Relaxed surfaces of TiV2Se4 (C2/m)

Miller indices refer to the conventional cell with roughly a = 13.4 Å, b = 3.5 Å, c = 6.3 Å, beta = 117.0°. A slab's termination, or an adsorbate's site, needn't be the most stable one. Unless it was free, the lattice is the bulk crystal's, which may come from another functional.

A (111) slab with CO2H added as an adsorbate (1 C, 1 H, 2 O, 16 Se, 4 Ti and 8 V atoms, net moment 0.5 μB), relaxed in r2SCAN with the first 14 atoms held:
32
Lattice="1.8488 6.6611 0 -7.395 0 0 0 0 23.6467" pbc="T T F"
Se -3.698 5.766 6.115
Se 0 5.766 6.115
Se -3.698 2.255 6.484
Se 0 2.255 6.484
V -5.546 3.985 6.659
V -1.849 3.985 6.659
Ti -5.546 6.655 7.737
Ti -1.849 6.655 7.737
V -3.698 2.7 9.038
V 0 2.7 9.038
Se -5.546 4.458 9.06
Se -1.849 4.458 9.06
Se -5.546 0.852 9.406
Se -1.849 0.852 9.406
Se -3.707 2.763 11.716
Se 0.01 2.784 11.717
V -1.831 0.925 12.046
V -5.561 0.924 12.105
Se -5.549 5.842 12.235
Se -1.844 5.882 12.207
Ti -1.898 3.688 13.377
Ti -5.485 3.601 13.46
Se -1.853 1.442 14.514
Se -5.539 1.277 14.67
V -1.711 6.283 14.786
V 1.729 6.298 14.783
Se 0.005 4.285 14.957
Se -3.701 4.477 15.081
O -1.135 6.427 16.748
O 1.133 6.425 16.733
C 0.002 6.481 17.291
H 0.01 6.581 18.384

A (111) slab (16 Se, 4 Ti and 8 V atoms), relaxed in r2SCAN with the first 14 atoms held:
28
Lattice="1.8488 6.6611 0 -7.395 0 0 0 0 23.6467" pbc="T T F"
Se -3.698 5.766 6.115
Se 0 5.766 6.115
Se -3.698 2.255 6.484
Se 0 2.255 6.484
V -5.546 3.985 6.659
V -1.849 3.985 6.659
Ti -5.546 6.655 7.737
Ti -1.849 6.655 7.737
V -3.698 2.7 9.038
V 0 2.7 9.038
Se -5.546 4.458 9.06
Se -1.849 4.458 9.06
Se -5.546 0.852 9.406
Se -1.849 0.852 9.406
Se -3.698 2.74 11.745
Se 0 2.741 11.745
V -5.546 0.895 12.112
V -1.849 0.895 12.113
Se -5.546 5.795 12.09
Se -1.848 5.794 12.091
Ti -5.546 3.6 13.414
Ti -1.85 3.604 13.417
V -5.546 6.27 14.492
V -1.849 6.27 14.494
Se -5.546 1.338 14.666
Se -1.849 1.338 14.667
Se -3.698 4.487 15.039
Se 0 4.486 15.037
